Relaxed point defects in Zn3SeS2 (Cc)

Each is one defect in a periodic cell, named by the atoms that it adds and removes. Nearby atoms may have rearranged, and its site needn't be the most stable one. Unless it was free, the lattice is the bulk crystal's, which may come from another functional.

Zn in place of one S atom (S15Se8Zn25, charge +2), relaxed in r2SCAN:
48
Lattice="-5.591 5.815 6.3269 -5.591 -5.815 6.3269 7.8334 5.815 6.3268" pbc="T T T"
Zn -1.13 -0.989 3.108
S -2.167 0.955 3.956
Zn 0.664 2.079 4.406
Zn -2.28 1.013 6.298
Zn -5.501 3.006 6.309
Zn -5.52 -0.991 6.388
Zn -2.154 4.776 6.404
Zn 4.57 4.817 6.423
Zn 1.26 3.047 6.78
S -3.287 -0.951 7.095
Se 0.056 0.978 7.122
S -3.303 2.91 7.137
S 6.783 4.867 7.12
S 3.471 2.903 7.167
S 0.054 4.916 7.153
Zn -6.964 -2.938 9.295
Zn -3.118 -0.541 9.304
Zn -3.087 6.634 9.431
Zn -6.615 1.083 9.525
Zn 3.494 2.847 9.529
Zn -3.24 2.85 9.469
Zn 0.024 4.872 9.52
Zn 0.141 8.655 9.459
Zn 0.115 1.047 9.621
Zn 3.412 6.878 9.556
Se -1.037 -1.004 10.305
Se -7.741 -0.942 10.3
S -4.417 1.001 10.312
S 2.324 0.98 10.294
S -7.745 2.947 10.32
S -1.051 2.946 10.272
Se -4.421 4.832 10.309
Se 2.331 4.844 10.289
S -1.016 6.811 10.316
S 2.313 8.775 10.3
Zn 2.219 0.957 12.629
Zn -1.038 3.011 12.605
Zn -4.43 0.997 12.66
Zn -7.682 3.002 12.652
Zn -1.108 6.784 12.661
Zn -4.326 4.757 12.752
Se -8.889 1.025 13.417
S 1.182 2.906 13.39
Se 1.193 6.831 13.445
Se -2.145 1.016 13.456
S -5.51 2.9 13.464
S -2.139 4.872 13.468
Zn -2.238 4.87 15.807

Zn in place of one S atom (S15Se8Zn25, charge -3, atomic moments summing to 0.6 μB), loosely relaxed in r2SCAN:
48
Lattice="-5.591 5.815 6.3269 -5.591 -5.815 6.3269 7.8334 5.815 6.3268" pbc="T T T"
Zn -1.074 -0.888 3.193
S -2.193 1.01 3.906
Zn 0.725 2.048 4.463
Zn 1.579 3.47 6.132
Zn -5.554 -4.818 6.322
Zn -2.212 0.89 6.251
Zn -5.463 2.977 6.34
Zn -2.14 -2.788 6.367
Zn -5.404 -1.043 6.415
Zn -2.117 4.731 6.363
Zn 4.646 4.784 6.371
Se 0.092 1.049 7.128
S -3.271 2.845 7.114
S 6.844 4.877 7.14
S -3.251 -0.958 7.166
S 3.573 2.917 7.293
S 0.025 4.93 7.256
Zn -6.268 -2.645 9.262
Zn -3.356 2.673 9.49
Zn -0.008 4.805 9.546
Zn 0.077 8.711 9.537
Zn 0.012 0.944 9.551
Zn -6.603 1.047 9.624
Zn 3.518 2.828 9.599
Zn 3.456 6.849 9.568
Zn -3.151 6.974 9.57
Zn -4.058 -1.63 10.019
Se -4.343 4.721 10.238
Se -7.846 -0.951 10.253
Se -1.166 -1.018 10.308
S -4.434 0.831 10.342
S 2.265 0.97 10.296
S -1.115 2.889 10.264
S -7.703 2.97 10.344
Se 2.319 4.821 10.3
S 2.299 8.763 10.309
S -0.933 6.757 10.35
Zn -4.533 0.996 12.648
Zn -1.096 2.981 12.586
Zn -4.426 4.843 12.667
Zn -1.112 6.816 12.668
S 1.116 2.91 13.291
Se -8.832 0.957 13.423
S -2.187 4.873 13.437
Se -2.189 0.977 13.453
S -5.511 2.933 13.501
Se 1.215 6.789 13.486
Zn -2.276 4.882 15.791

Zn in place of one S atom (S15Se8Zn25, charge -1, atomic moments summing to 0.6 μB), relaxed in r2SCAN:
48
Lattice="-5.591 5.815 6.3269 -5.591 -5.815 6.3269 7.8334 5.815 6.3268" pbc="T T T"
Zn -1.115 2.697 3.01
Zn -1.131 -0.996 3.163
S -2.275 0.867 3.967
Zn 1.007 2.586 3.993
Zn 1.495 3.405 6.246
Zn -2.241 0.86 6.334
Zn -5.493 2.953 6.324
Zn -2.181 -2.789 6.39
Zn -2.13 4.717 6.351
Zn 4.663 4.804 6.393
Zn -5.412 -1.063 6.474
Se 0.156 1.186 6.945
S -3.287 2.833 7.098
S 6.845 4.857 7.146
S 3.552 2.918 7.231
S 0.025 4.948 7.233
S -3.273 -0.989 7.304
Zn 0.124 1.084 9.407
Zn -3.272 2.738 9.427
Zn -3.25 6.664 9.514
Zn 0.057 8.665 9.526
Zn -6.647 0.99 9.6
Zn 3.494 2.82 9.558
Zn -0.012 4.845 9.552
Zn 3.379 6.805 9.561
Se -7.783 -1.064 10.244
S -1.085 2.897 10.241
Se -1.015 -0.916 10.284
S 2.297 0.94 10.258
Se -4.416 4.679 10.27
Se 2.29 4.787 10.344
S -1.032 6.768 10.325
S 2.274 8.727 10.302
S -4.459 0.996 10.388
S -7.75 2.904 10.358
Zn -3.461 -1.079 10.485
Zn 2.257 0.971 12.617
Zn -1.076 2.973 12.578
Zn -4.551 1.07 12.719
Zn -4.397 4.866 12.698
Zn -1.108 6.788 12.658
S 1.117 2.869 13.341
Se -8.855 0.928 13.394
Se -2.194 0.977 13.447
S -2.177 4.855 13.441
S -5.55 2.993 13.518
Se 1.202 6.775 13.484
Zn -2.247 4.822 15.796

Zn in place of one S atom (S15Se8Zn25, charge +1, atomic moments summing to 0.5 μB), relaxed in r2SCAN:
48
Lattice="-5.591 5.815 6.3269 -5.591 -5.815 6.3269 7.8334 5.815 6.3268" pbc="T T T"
Zn -1.107 -0.966 3.153
Zn -1.032 2.837 3.152
S -2.163 0.967 3.963
S 1.171 2.905 3.97
Zn -2.239 1.184 6.285
Zn -5.481 3.021 6.294
Zn 1.217 2.965 6.339
Zn -2.105 4.787 6.373
Zn 4.569 4.753 6.407
Zn -3.169 -0.943 7.086
Se 0.052 0.974 7.113
S 3.424 2.863 7.127
S 6.769 4.849 7.131
S 0.095 4.854 7.119
S -3.315 2.991 7.152
Zn 0.096 1.082 9.538
Zn 3.479 2.796 9.473
Zn -3.229 2.88 9.48
Zn 0.021 4.849 9.46
Zn 0.106 8.619 9.472
Zn -6.617 1.029 9.56
Zn -3.232 6.841 9.56
Zn 3.471 6.904 9.552
Zn -3.361 -0.961 9.842
Se -7.749 -0.987 10.272
Se -1.023 -0.981 10.266
S -4.399 1.004 10.292
S 2.301 0.956 10.275
S -7.756 2.924 10.288
S -1.041 2.951 10.3
Se -4.405 4.84 10.306
Se 2.363 4.831 10.257
S -1.029 6.763 10.294
S 2.297 8.763 10.287
Zn 2.234 0.933 12.607
Zn -7.718 2.777 12.616
Zn -1.039 2.964 12.642
Zn 2.046 4.752 12.609
Zn -1.113 6.771 12.635
Zn -4.464 0.975 12.658
Zn -4.373 4.759 12.728
Se -2.16 0.969 13.448
S -2.153 4.847 13.45
Se -8.91 0.904 13.468
S 1.18 2.844 13.46
S -5.536 2.874 13.459
Se 1.22 6.819 13.454
Zn -2.227 4.852 15.79

One Se vacancy (S16Se7Zn24, charge +2), relaxed in r2SCAN:
47
Lattice="-5.591 5.815 6.3269 -5.591 -5.815 6.3269 7.8334 5.815 6.3268" pbc="T T T"
Zn -1.142 -0.931 3.141
Zn -1.049 2.819 3.166
S -2.182 0.964 3.983
S 1.16 2.966 3.976
Zn -1.884 -2.423 6.162
Zn -1.885 4.315 6.234
Zn -2.254 0.947 6.326
Zn -5.506 2.949 6.288
Zn -5.511 -1.027 6.363
Zn 1.242 2.992 6.357
Zn 4.546 4.759 6.413
Se 0.066 0.976 7.107
S 6.791 4.82 7.137
S -3.307 -0.984 7.156
S -3.321 2.858 7.164
S 3.425 2.875 7.15
S 0.09 4.877 7.156
Zn -3.309 -0.954 9.507
Zn 0.102 1.049 9.53
Zn -3.202 2.815 9.513
Zn 3.434 2.868 9.49
Zn -0.005 4.822 9.507
Zn 0.096 8.672 9.521
Zn -6.571 1.06 9.576
Zn 3.443 6.859 9.566
Zn -3.268 6.864 10.091
Se -7.769 -0.952 10.29
Se -1.023 -0.972 10.305
S -4.382 0.963 10.295
S 2.329 0.963 10.294
S -7.77 2.933 10.292
S -1.033 2.924 10.323
Se -4.409 4.807 10.265
Se 2.302 4.838 10.283
S -1.032 6.773 10.304
S 2.297 8.745 10.295
Zn 1.742 0.956 12.473
Zn -4.437 0.97 12.617
Zn -1.041 2.989 12.672
Zn -4.352 4.757 12.738
Zn -1.083 6.786 12.679
Se -2.159 0.979 13.472
S -5.519 2.859 13.487
S 1.194 2.901 13.48
S -2.154 4.863 13.467
Se 1.204 6.793 13.482
Zn -2.255 4.823 15.804

One Se vacancy (S16Se7Zn24, charge -2), relaxed in r2SCAN:
47
Lattice="-5.591 5.815 6.3269 -5.591 -5.815 6.3269 7.8334 5.815 6.3268" pbc="T T T"
Zn -0.97 2.806 3.139
Zn -1.096 -1.089 3.274
S -2.147 0.927 3.989
S 1.203 2.964 3.991
Zn -2.229 0.972 6.335
Zn 1.087 3.084 6.339
Zn -4.979 -5.272 6.401
Zn -5.518 2.928 6.388
Zn 4.568 4.739 6.426
Zn -2.859 5.118 6.427
Zn -5.515 -1.117 6.453
Se 0.101 0.979 7.127
S -3.311 2.849 7.147
S -0.153 4.944 7.112
S -3.308 -0.904 7.175
S 3.353 2.89 7.172
S 6.734 4.763 7.228
Zn -3.028 7.296 8.858
Zn -0.023 4.88 9.444
Zn -3.404 -0.901 9.507
Zn 3.499 2.8 9.546
Zn -3.295 2.911 9.49
Zn 0.154 8.668 9.474
Zn -6.676 1.046 9.632
Zn 0.135 1.048 9.577
Zn 3.47 6.837 9.597
Se -4.304 5.033 10.13
Se -7.758 -1.035 10.302
Se -1.05 -0.97 10.307
S 2.339 0.92 10.305
S -4.423 1.031 10.339
S -1.045 2.93 10.307
Se 2.293 4.815 10.309
S -1.046 6.818 10.261
S 2.334 8.748 10.333
S -7.801 2.865 10.548
Zn -4.308 4.817 12.568
Zn -1.163 6.806 12.602
Zn -4.533 0.979 12.697
Zn -0.867 2.9 12.66
Zn -7.886 2.742 13.235
S 1.368 2.672 13.445
S -2.101 4.801 13.401
Se -2.171 0.97 13.472
S -5.459 2.976 13.454
Se 1.137 6.748 13.495
Zn -2.194 4.85 15.75

One Se vacancy (S16Se7Zn24, charge +1, atomic moments summing to 0.4 μB), relaxed in r2SCAN:
47
Lattice="-5.591 5.815 6.3269 -5.591 -5.815 6.3269 7.8334 5.815 6.3268" pbc="T T T"
Zn -1.118 -0.969 3.211
Zn -1.021 2.837 3.198
S -2.168 0.966 3.993
S 1.19 2.935 3.963
Zn -2.237 0.936 6.333
Zn -5.505 2.968 6.317
Zn 1.248 2.976 6.327
Zn -1.966 4.473 6.319
Zn -2.131 -2.806 6.394
Zn -5.496 -1.027 6.406
Zn 4.564 4.764 6.415
Se 0.073 0.989 7.138
S -3.3 -0.978 7.175
S -3.312 2.863 7.167
S 3.429 2.878 7.168
S 6.798 4.843 7.175
S 0.094 4.867 7.156
Zn -3.24 6.917 9.447
Zn -3.342 -0.95 9.519
Zn -3.235 2.846 9.521
Zn 3.46 2.855 9.519
Zn 0 4.856 9.512
Zn 0.104 8.647 9.496
Zn 0.103 1.044 9.573
Zn -6.594 1.075 9.591
Zn 3.456 6.863 9.575
Se -4.367 4.885 10.235
Se -1.032 -0.985 10.308
Se -7.776 -0.947 10.318
S -4.393 0.98 10.313
S 2.332 0.964 10.333
S -1.04 2.937 10.318
Se 2.309 4.842 10.308
S -1.071 6.786 10.275
S 2.299 8.746 10.314
S -7.779 2.919 10.387
Zn -4.457 0.984 12.645
Zn 1.974 0.976 12.594
Zn -1.12 6.781 12.639
Zn -1.035 2.991 12.665
Zn -4.37 4.79 12.694
Se -2.158 0.983 13.472
S -5.535 2.885 13.467
S 1.186 2.906 13.504
S -2.168 4.859 13.472
Se 1.182 6.8 13.483
Zn -2.257 4.833 15.814

One Se vacancy (S32Se15Zn48), relaxed in r2SCAN:
95
Lattice="4.4698 0 -12.6538 -13.4244 0 0.0001 -6.7122 11.6299 0" pbc="T T T"
Zn -8.816 8.773 -12.651
Zn -2.156 8.767 -12.652
Zn -2.243 1.001 -12.645
Zn 1.201 2.979 -12.64
Zn -2.187 4.715 -12.567
Zn -8.821 4.783 -12.564
Zn -12.306 6.748 -12.645
Zn -5.602 6.695 -12.634
Zn -12.049 10.334 -12.642
Zn -5.503 10.562 -12.572
Zn -5.771 2.511 -12.22
Se 0.071 0.97 -11.831
S -3.352 2.85 -11.811
S -10.008 2.902 -11.792
S -6.643 4.773 -11.805
S 0.045 4.839 -11.824
Se -10.001 6.798 -11.828
Se -3.293 6.777 -11.826
S -13.379 8.687 -11.81
S -6.633 8.658 -11.822
S -9.965 10.661 -11.812
S -3.271 10.655 -11.808
Zn -6.507 1.225 -10.118
Zn -3.232 2.807 -9.478
Zn -6.737 4.853 -9.476
Zn 0.011 4.865 -9.474
Zn -6.603 8.643 -9.469
Zn -10.076 10.695 -9.451
Zn 0.106 1.052 -9.393
Zn -9.935 2.833 -9.42
Zn -3.256 6.848 -9.391
Zn -9.968 6.868 -9.394
Zn -13.338 8.701 -9.434
Zn -3.298 10.665 -9.427
Se -14.377 10.812 -8.822
S -4.461 0.975 -8.738
S 2.314 0.958 -8.65
S -7.724 2.888 -8.727
Se -11.11 4.833 -8.657
Se -4.404 4.819 -8.676
S -1.041 6.801 -8.659
S -11.121 8.757 -8.655
S -4.4 8.752 -8.656
Se -7.757 10.645 -8.667
S -1.038 2.944 -8.647
S -7.765 6.784 -8.642
Zn -4.493 0.974 -6.4
Zn -7.723 2.955 -6.38
Zn -14.418 10.639 -6.364
Zn -11.185 0.966 -6.309
Zn -1.007 2.978 -6.299
Zn -7.842 6.742 -6.295
Zn -14.541 6.79 -6.315
Zn -11.085 8.79 -6.309
Zn -4.369 8.79 -6.309
Zn -11.075 4.756 -6.225
Zn -4.373 4.756 -6.249
Zn -7.739 10.568 -6.234
Se -8.878 0.982 -5.502
Se -2.183 0.975 -5.52
S -12.237 2.874 -5.462
S -5.534 2.872 -5.51
S -8.875 4.801 -5.458
S -2.163 4.857 -5.498
Se -12.234 6.789 -5.502
Se -5.524 6.788 -5.503
S -15.576 8.743 -5.534
S -8.889 8.675 -5.484
S -12.232 10.674 -5.535
S -5.528 10.661 -5.487
Zn -5.492 2.813 -3.164
Zn -2.227 4.845 -3.157
Zn -15.546 8.648 -3.187
Zn -5.613 10.631 -3.151
Zn -12.311 10.672 -3.198
Zn -2.16 1.034 -3.09
Zn -8.865 1.09 -3.066
Zn -12.151 2.833 -3.112
Zn -8.997 4.741 -3.08
Zn -12.205 6.848 -3.074
Zn -5.499 6.823 -3.074
Zn -8.861 8.605 -3.141
Se -10.004 10.625 -2.352
S 0.076 0.95 -2.322
S -6.647 0.952 -2.337
S -3.292 2.93 -2.332
Se -13.351 4.819 -2.336
Se -6.657 4.795 -2.343
S -10.004 6.731 -2.323
S -3.281 6.78 -2.341
S -6.656 8.719 -2.334
S -13.357 8.751 -2.346
Se -16.723 10.658 -2.339
S -10.046 2.85 -2.124
Zn -13.679 0.982 -0.057

One Se vacancy (S32Se15Zn48, charge -1, atomic moments summing to 0.6 μB), relaxed in r2SCAN:
95
Lattice="4.4698 0 -12.6538 -13.4244 0 0.0001 -6.7122 11.6299 0" pbc="T T T"
Zn -8.41 0.709 -12.566
Zn -2.29 0.932 -12.636
Zn 1.331 2.923 -12.63
Zn -8.874 4.724 -12.553
Zn -2.12 4.74 -12.567
Zn -12.315 6.819 -12.64
Zn -5.638 6.761 -12.64
Zn -2.171 8.753 -12.631
Zn -8.958 8.869 -12.636
Zn -5.494 10.582 -12.57
Zn -12.744 10.965 -12.495
Zn -5.644 2.716 -12.236
S -9.851 2.722 -11.864
S -10.231 10.717 -11.883
Se 0.048 0.977 -11.844
S -3.292 2.874 -11.809
S -6.669 4.831 -11.806
S 0.117 4.829 -11.839
Se -10.006 6.795 -11.837
Se -3.322 6.755 -11.837
S -13.399 8.731 -11.835
S -6.712 8.702 -11.838
S -3.28 10.643 -11.838
Zn -6.478 1.277 -10.119
Zn -10.109 10.698 -9.55
Zn -9.926 2.818 -9.532
Zn -3.22 2.819 -9.472
Zn -6.743 4.867 -9.472
Zn 0.02 4.875 -9.491
Zn -13.374 8.709 -9.489
Zn -6.625 8.66 -9.489
Zn -3.309 10.654 -9.505
Zn 0.106 1.044 -9.405
Zn -9.99 6.872 -9.403
Zn -3.267 6.851 -9.405
S -4.456 0.987 -8.751
Se -14.392 10.821 -8.831
S 2.317 0.961 -8.683
S -7.728 2.899 -8.738
Se -11.097 4.811 -8.679
Se -4.412 4.819 -8.674
S -1.053 6.801 -8.669
S -11.147 8.764 -8.687
S -4.416 8.752 -8.677
Se -7.798 10.649 -8.697
S -1.026 2.952 -8.649
S -7.78 6.793 -8.646
Zn -4.487 0.968 -6.412
Zn -7.724 2.95 -6.382
Zn -14.431 10.646 -6.377
Zn -11.19 0.965 -6.34
Zn -1.001 2.978 -6.301
Zn -14.556 6.805 -6.321
Zn -7.848 6.752 -6.302
Zn -11.099 8.791 -6.346
Zn -4.374 8.794 -6.33
Zn -7.763 10.584 -6.258
Zn -11.079 4.759 -6.241
Zn -4.377 4.757 -6.247
Se -8.89 0.989 -5.5
Se -2.188 0.987 -5.511
S -12.227 2.877 -5.468
S -5.532 2.866 -5.515
S -8.878 4.806 -5.465
S -2.164 4.86 -5.504
Se -12.245 6.795 -5.508
Se -5.528 6.795 -5.511
S -8.904 8.682 -5.505
S -15.587 8.754 -5.533
S -12.242 10.673 -5.549
S -5.544 10.66 -5.54
Zn -5.478 2.809 -3.155
Zn -2.224 4.859 -3.154
Zn -8.854 8.625 -3.151
Zn -15.577 8.694 -3.154
Zn -12.314 10.674 -3.203
Zn -5.595 10.673 -3.197
Zn -2.097 1.035 -3.06
Zn -12.166 2.804 -3.102
Zn -8.986 4.759 -3.077
Zn -12.222 6.867 -3.07
Zn -5.503 6.859 -3.075
Zn -8.891 1.06 -3.047
Se -10.006 10.638 -2.362
S 0.107 0.941 -2.303
S -6.653 0.954 -2.344
S -3.272 2.929 -2.333
Se -13.347 4.823 -2.338
Se -6.643 4.806 -2.347
S -10.011 6.748 -2.334
S -3.286 6.796 -2.346
S -6.657 8.747 -2.342
S -13.379 8.768 -2.343
Se -16.755 10.669 -2.291
S -10.036 2.872 -2.118
